Relaxed structures: P63/mmc Co(0001) on P-421m AgYTe2(101)

12 cells of Co(0001) on 1 of AgYTe2(101), with [1-210] along [010]; the film is strained by −0.5% and −3.7% in the plane and +2.3% along its normal. The learned potential PET-MAD placed the film on the substrate, for up to three pairs of terminations. DFT then relaxed up to 6 Å on each side of the interface, with the rest of the substrate held and the rest of the film rigid, and the same atoms of each slab alone.

The interface (12 Ag, 72 Co, 24 Te and 12 Y atoms), relaxed in r2SCAN+rVV10:
120
Lattice="7.1244 0 0 0 8.4987 0 0 0 48" pbc="T T F"
Te 1.293 3.073 7.155
Te 2.201 7.253 7.307
Ag 3.202 1.191 8.057
Y 0.123 0.557 8.404
Y 3.28 4.742 8.664
Ag 0.042 4.212 9.404
Te 5.642 6.606 9.426
Te 5.038 2.32 9.706
Te 1.464 0.536 11.082
Te 2.108 4.627 11.387
Ag 3.607 7.089 11.369
Y 0 6.608 12.131
Y 3.562 2.118 12.502
Ag 0 1.607 13.288
Te 5.682 4.106 13.334
Te 5.004 8.175 13.611
Te 1.442 6.524 14.906
Te 2.12 2.094 15.184
Ag 3.562 4.593 15.23
Y 0 4.082 16.016
Y 3.562 8.09 16.386
Te 5.682 1.58 17.218
Ag 0 7.579 17.172
Te 5.004 5.649 17.496
Te 1.442 3.997 18.791
Ag 3.562 2.067 19.114
Te 2.12 8.066 19.068
Y 0 1.556 19.9
Y 3.562 5.564 20.271
Ag 0 5.053 21.057
Te 5.682 7.552 21.103
Te 5.004 3.122 21.38
Te 1.442 1.471 22.675
Te 2.12 5.54 22.953
Ag 3.562 8.039 22.999
Y 0 7.528 23.785
Y 3.648 3.045 24.113
Ag 7.026 2.455 24.821
Te 5.847 5.027 25.077
Te 4.973 0.581 25.276
Ag 3.314 5.496 26.155
Te 1.548 7.69 26.411
Te 2.018 3.106 26.699
Y 0.468 5.342 28.031
Y 3.525 0.856 28.111
Ag 0.138 0.362 28.442
Te 5.771 2.861 28.433
Te 4.739 6.524 28.501
Co 5.827 1.405 30.62
Co 3.41 5.707 30.597
Co 2.203 7.832 30.575
Co 1.092 1.449 30.68
Co 4.585 3.535 30.656
Co 2.238 3.575 30.671
Co 7.016 3.584 30.654
Co 1.086 5.688 30.739
Co 5.819 5.694 30.715
Co 4.598 7.853 30.706
Co 3.417 1.464 30.799
Co 7.002 7.771 30.77
Co 1.062 2.834 32.649
Co 5.808 2.819 32.619
Co 4.615 4.945 32.63
Co 3.427 7.076 32.621
Co 2.247 0.69 32.672
Co 4.64 0.695 32.687
Co 6.996 0.711 32.658
Co 3.437 2.846 32.693
Co 2.262 4.949 32.666
Co 6.989 4.939 32.674
Co 1.07 7.082 32.675
Co 5.801 7.061 32.681
Co 1.07 1.459 34.73
Co 3.442 1.462 34.728
Co 5.818 1.461 34.744
Co 2.251 3.586 34.74
Co 4.635 3.581 34.726
Co 7.003 3.578 34.723
Co 1.067 5.704 34.726
Co 3.446 5.707 34.728
Co 5.819 5.702 34.738
Co 2.257 7.832 34.739
Co 4.624 7.829 34.735
Co 7.004 7.833 34.724
Co 2.256 0.711 36.729
Co 4.63 0.711 36.729
Co 7.005 0.711 36.729
Co 1.068 2.836 36.729
Co 3.443 2.836 36.729
Co 5.818 2.836 36.729
Co 2.256 4.961 36.729
Co 4.63 4.961 36.729
Co 7.005 4.961 36.729
Co 1.068 7.085 36.729
Co 3.443 7.085 36.729
Co 5.818 7.085 36.729
Co 1.068 1.42 38.777
Co 3.443 1.42 38.777
Co 5.818 1.42 38.777
Co 2.256 3.544 38.777
Co 4.63 3.544 38.777
Co 7.005 3.544 38.777
Co 1.068 5.669 38.777
Co 3.443 5.669 38.777
Co 5.818 5.669 38.777
Co 2.256 7.794 38.777
Co 4.63 7.794 38.777
Co 7.005 7.794 38.777
Co 2.256 0.711 40.825
Co 4.63 0.711 40.825
Co 7.005 0.711 40.825
Co 1.068 2.836 40.825
Co 3.443 2.836 40.825
Co 5.818 2.836 40.825
Co 2.256 4.961 40.825
Co 4.63 4.961 40.825
Co 7.005 4.961 40.825
Co 1.068 7.085 40.825
Co 3.443 7.085 40.825
Co 5.818 7.085 40.825

The slab of P-421m AgYTe2(101) alone (12 Ag, 24 Te and 12 Y atoms), relaxed in r2SCAN+rVV10:
48
Lattice="7.1244 0 0 0 8.4987 0 0 0 35.84" pbc="T T F"
Te 1.293 3.073 6.924
Te 2.201 7.253 7.077
Ag 3.202 1.191 7.827
Y 0.123 0.557 8.173
Y 3.28 4.742 8.434
Ag 0.042 4.212 9.173
Te 5.642 6.606 9.196
Te 5.038 2.32 9.475
Te 1.464 0.536 10.851
Ag 3.607 7.089 11.139
Te 2.108 4.627 11.156
Y 0 6.608 11.901
Y 3.562 2.118 12.272
Ag 0 1.607 13.057
Te 5.682 4.106 13.104
Te 5.004 8.175 13.381
Te 1.442 6.524 14.676
Te 2.12 2.094 14.954
Ag 3.562 4.593 15
Y 0 4.082 15.785
Y 3.562 8.09 16.156
Ag 0 7.579 16.942
Te 5.682 1.58 16.988
Te 5.004 5.649 17.265
Te 1.442 3.997 18.56
Te 2.12 8.066 18.838
Ag 3.562 2.067 18.884
Y 0 1.556 19.67
Y 3.562 5.564 20.04
Ag 0 5.053 20.826
Te 5.682 7.552 20.872
Te 5.004 3.122 21.15
Te 1.442 1.471 22.445
Te 2.12 5.54 22.722
Ag 3.562 8.039 22.768
Y 0 7.528 23.554
Y 3.499 3.062 23.951
Ag 0.047 2.559 24.71
Te 5.661 5.025 24.666
Te 5.013 0.631 24.964
Te 1.468 7.348 26.367
Te 2.078 3.06 26.661
Ag 3.625 5.464 26.665
Y 6.835 4.93 27.394
Y 3.694 0.592 27.658
Ag 6.732 8.447 28.036
Te 5.754 2.415 28.763
Te 4.838 6.56 28.944

The strained slab of P63/mmc Co(0001) alone (72 Co atoms), relaxed in r2SCAN+rVV10:
72
Lattice="7.1244 0 0 0 8.4987 0 0 0 24" pbc="T T F"
Co 1.078 1.459 6.985
Co 3.453 1.459 6.985
Co 5.827 1.459 6.985
Co 2.265 3.584 6.985
Co 4.64 3.584 6.985
Co 7.015 3.584 6.985
Co 1.078 5.708 6.985
Co 3.453 5.708 6.985
Co 5.827 5.708 6.985
Co 2.265 7.833 6.985
Co 4.64 7.833 6.985
Co 7.015 7.833 6.985
Co 2.265 0.714 8.942
Co 4.64 0.714 8.942
Co 7.015 0.714 8.942
Co 1.078 2.839 8.942
Co 3.453 2.839 8.942
Co 5.827 2.839 8.942
Co 2.265 4.964 8.943
Co 4.64 4.964 8.943
Co 7.015 4.964 8.943
Co 1.078 7.088 8.942
Co 3.453 7.088 8.942
Co 5.827 7.088 8.942
Co 1.078 1.475 11.019
Co 3.453 1.475 11.019
Co 5.827 1.475 11.019
Co 2.265 3.599 11.019
Co 4.64 3.599 11.019
Co 7.015 3.599 11.019
Co 1.078 5.724 11.019
Co 3.453 5.724 11.019
Co 5.827 5.724 11.019
Co 2.265 7.849 11.019
Co 4.64 7.849 11.019
Co 7.015 7.849 11.019
Co 2.265 0.739 13.024
Co 4.64 0.739 13.024
Co 7.015 0.739 13.024
Co 1.078 2.864 13.024
Co 3.453 2.864 13.024
Co 5.827 2.864 13.024
Co 2.265 4.988 13.024
Co 4.64 4.988 13.024
Co 7.015 4.988 13.024
Co 1.078 7.113 13.024
Co 3.453 7.113 13.024
Co 5.827 7.113 13.024
Co 1.078 1.447 15.072
Co 3.453 1.447 15.072
Co 5.827 1.447 15.072
Co 2.265 3.572 15.072
Co 4.64 3.572 15.072
Co 7.015 3.572 15.072
Co 1.078 5.696 15.072
Co 3.453 5.696 15.072
Co 5.827 5.696 15.072
Co 2.265 7.821 15.072
Co 4.64 7.821 15.072
Co 7.015 7.821 15.072
Co 2.265 0.739 17.12
Co 4.64 0.739 17.12
Co 7.015 0.739 17.12
Co 1.078 2.864 17.12
Co 3.453 2.864 17.12
Co 5.827 2.864 17.12
Co 2.265 4.988 17.12
Co 4.64 4.988 17.12
Co 7.015 4.988 17.12
Co 1.078 7.113 17.12
Co 3.453 7.113 17.12
Co 5.827 7.113 17.12
